Relaxed crystal structures

ScW2Mo (P4/nmm), relaxed in r2SCAN:
{"group": "P4/nmm", "origin": 2, "cell": {"a": 3.185, "c": 13.907}, "sites": [["Sc", "2c", 0.25, 0.25, 0.0951], ["Mo", "2c", 0.25, 0.25, 0.779], ["W", "2c", 0.25, 0.25, 0.3278], ["W", "2c", 0.25, 0.25, 0.5549]]}

ScTiW2 (P4/nmm), relaxed in r2SCAN:
{"group": "P4/nmm", "origin": 2, "cell": {"a": 3.182, "c": 14.451}, "sites": [["Sc", "2c", 0.25, 0.25, 0.0878], ["Ti", "2c", 0.25, 0.25, 0.7698], ["W", "2c", 0.25, 0.25, 0.3378], ["W", "2c", 0.25, 0.25, 0.5564]]}

ScW2Mo (P4/nmm), relaxed in PBEsol:
{"group": "P4/nmm", "origin": 2, "cell": {"a": 3.164, "c": 13.763}, "sites": [["Sc", "2c", 0.25, 0.25, 0.094], ["Mo", "2c", 0.25, 0.25, 0.7809], ["W", "2c", 0.25, 0.25, 0.3266], ["W", "2c", 0.25, 0.25, 0.5551]]}

LuW2Mo (P4/nmm), relaxed in r2SCAN:
{"group": "P4/nmm", "origin": 2, "cell": {"a": 3.206, "c": 14.342}, "sites": [["Lu", "2c", 0.25, 0.25, 0.101], ["Mo", "2c", 0.25, 0.25, 0.7685], ["W", "2c", 0.25, 0.25, 0.3337], ["W", "2c", 0.25, 0.25, 0.5527]]}

W2MoGe (P4/nmm), relaxed in r2SCAN:
{"group": "P4/nmm", "origin": 2, "cell": {"a": 3.208, "c": 12.038}, "sites": [["Ge", "2c", 0.25, 0.25, 0.0655], ["Mo", "2c", 0.25, 0.25, 0.8259], ["W", "2c", 0.25, 0.25, 0.306], ["W", "2c", 0.25, 0.25, 0.5643]]}

W2MoGa (P4/nmm), relaxed in r2SCAN:
{"group": "P4/nmm", "origin": 2, "cell": {"a": 3.202, "c": 12.116}, "sites": [["Ga", "2c", 0.25, 0.25, 0.0596], ["Mo", "2c", 0.25, 0.25, 0.8155], ["W", "2c", 0.25, 0.25, 0.3033], ["W", "2c", 0.25, 0.25, 0.5625]]}

W2MoSn (P4/nmm), relaxed in r2SCAN:
{"group": "P4/nmm", "origin": 2, "cell": {"a": 3.238, "c": 13.257}, "sites": [["Sn", "2c", 0.25, 0.25, 0.0866], ["Mo", "2c", 0.25, 0.25, 0.7895], ["W", "2c", 0.25, 0.25, 0.323], ["W", "2c", 0.25, 0.25, 0.5568]]}

W2MoZn (P4/nmm), relaxed in r2SCAN:
{"group": "P4/nmm", "origin": 2, "cell": {"a": 3.156, "c": 12.458}, "sites": [["Zn", "2c", 0.25, 0.25, 0.059], ["Mo", "2c", 0.25, 0.25, 0.8094], ["W", "2c", 0.25, 0.25, 0.3072], ["W", "2c", 0.25, 0.25, 0.5619]]}

ScW2Mo (P4/nmm), relaxed in r2SCAN:
{"group": "P4/nmm", "origin": 2, "cell": {"a": 3.175, "c": 28.324}, "sites": [["Sc", "2c", 0.25, 0.25, 0.0408], ["Sc", "2c", 0.25, 0.25, 0.8672], ["Mo", "2c", 0.25, 0.25, 0.1958], ["Mo", "2c", 0.25, 0.25, 0.7519], ["W", "2c", 0.25, 0.25, 0.3051], ["W", "2c", 0.25, 0.25, 0.64], ["W", "2c", 0.25, 0.25, 0.4163], ["W", "2c", 0.25, 0.25, 0.528]]}

ScW2Mo (P3m1), relaxed in r2SCAN:
{"group": "P3m1", "cell": {"a": 5.372, "c": 8.561}, "sites": [["Sc", "1b", "1/3", "2/3", 0.063], ["Sc", "1b", "1/3", "2/3", 0.4442], ["Sc", "1c", "2/3", "1/3", 0.5692], ["Mo", "1c", "2/3", "1/3", 0.9454], ["Mo", "1a", 0, 0, 0.0021], ["Mo", "1a", 0, 0, 0.5042], ["W", "3d", 0.8304, 0.1696, 0.2485], ["W", "3d", 0.1695, 0.8305, 0.7567]]}

ScW2Mo (F-43m), relaxed in r2SCAN:
{"group": "F-43m", "cell": {"a": 6.42}, "sites": [["Sc", "4a", 0, 0, 0], ["W", "4b", 0.5, 0.5, 0.5], ["Mo", "4c", 0.25, 0.25, 0.25], ["W", "4d", 0.75, 0.75, 0.75]]}
